Relaxed point defects in TaNb5C6 (C2/m)

Each is one defect in a periodic cell, named by the atoms that it adds and removes. Nearby atoms may have rearranged, and its site needn't be the most stable one. Unless it was free, the lattice is the bulk crystal's, which may come from another functional.

O in place of one C atom (C35Nb30OTa6), relaxed in r2SCAN:
72
Lattice="3.6677 0 -10.3398 -4.5588 -4.7514 -10.3464 -9.1176 0 -20.6927" pbc="T T T"
Nb -7.275 -3.177 -33.619
C -9.095 -3.183 -32.312
C -6.359 -1.568 -32.33
Ta -5.459 0 -30.993
C -7.282 -3.18 -29.751
Nb -6.415 -1.68 -28.53
Nb -9.106 -3.138 -28.438
C -10.948 -3.19 -27.154
C -5.447 -3.165 -27.146
C -8.175 -1.563 -27.147
O -5.506 0 -27.119
Nb -7.279 -3.137 -25.872
Nb -10.027 -1.608 -25.876
Nb -4.493 -1.671 -25.775
C -9.115 -3.185 -24.575
C -3.637 -3.181 -24.574
C -6.374 -1.567 -24.586
C -3.621 0 -24.585
Nb -5.473 -3.154 -23.265
Nb -8.184 -1.598 -23.255
Nb -2.716 -1.575 -23.272
Nb -5.446 0 -23.319
C -7.281 -3.187 -21.978
C -1.8 -3.184 -21.983
C -4.537 -1.568 -21.966
C -7.302 0 -21.977
C -1.821 0 -21.967
Nb -9.103 -3.157 -20.701
Nb -3.635 -3.182 -20.69
Nb -6.392 -1.593 -20.714
Ta -3.64 0 -20.637
C -5.473 -3.186 -19.407
C -8.215 -1.565 -19.396
C -2.723 -1.572 -19.404
C -5.45 0 -19.4
Nb -1.856 -3.072 -18.184
Nb -7.168 0 -18.197
Nb -7.297 -3.127 -18.097
Nb -4.547 -1.614 -18.091
Nb -1.793 0 -18.093
C -3.616 -3.188 -16.801
C -6.389 -1.562 -16.808
C -0.888 -1.586 -16.8
C -3.649 0 -16.791
Nb -5.468 -3.143 -15.53
Nb -2.72 -1.615 -15.525
Ta -5.496 0 -15.53
Ta 0.006 0 -15.527
Nb 0.065 -3.08 -15.429
C -1.815 -3.185 -14.239
C -4.556 -1.566 -14.229
C 0.922 -1.571 -14.227
C -1.804 0 -14.233
Nb -3.632 0 -12.951
Nb 1.848 0 -12.985
Nb -3.625 -3.153 -12.908
Nb -0.914 -1.597 -12.918
C -2.723 -1.565 -11.632
C 0.002 0 -11.63
Nb -1.834 -3.158 -10.368
Nb -4.544 -1.594 -10.355
Nb 0.924 -1.57 -10.343
Ta -1.83 0 -10.326
C -0.914 -1.566 -9.06
C -3.628 0 -9.058
C -3.656 -3.186 -9.049
C 1.859 0 -9.044
Nb -2.738 -1.624 -7.75
Nb 0.044 0 -7.748
C -1.834 0 -6.468
Ta 1.736 0 -5.096
C 0.015 0 -3.889
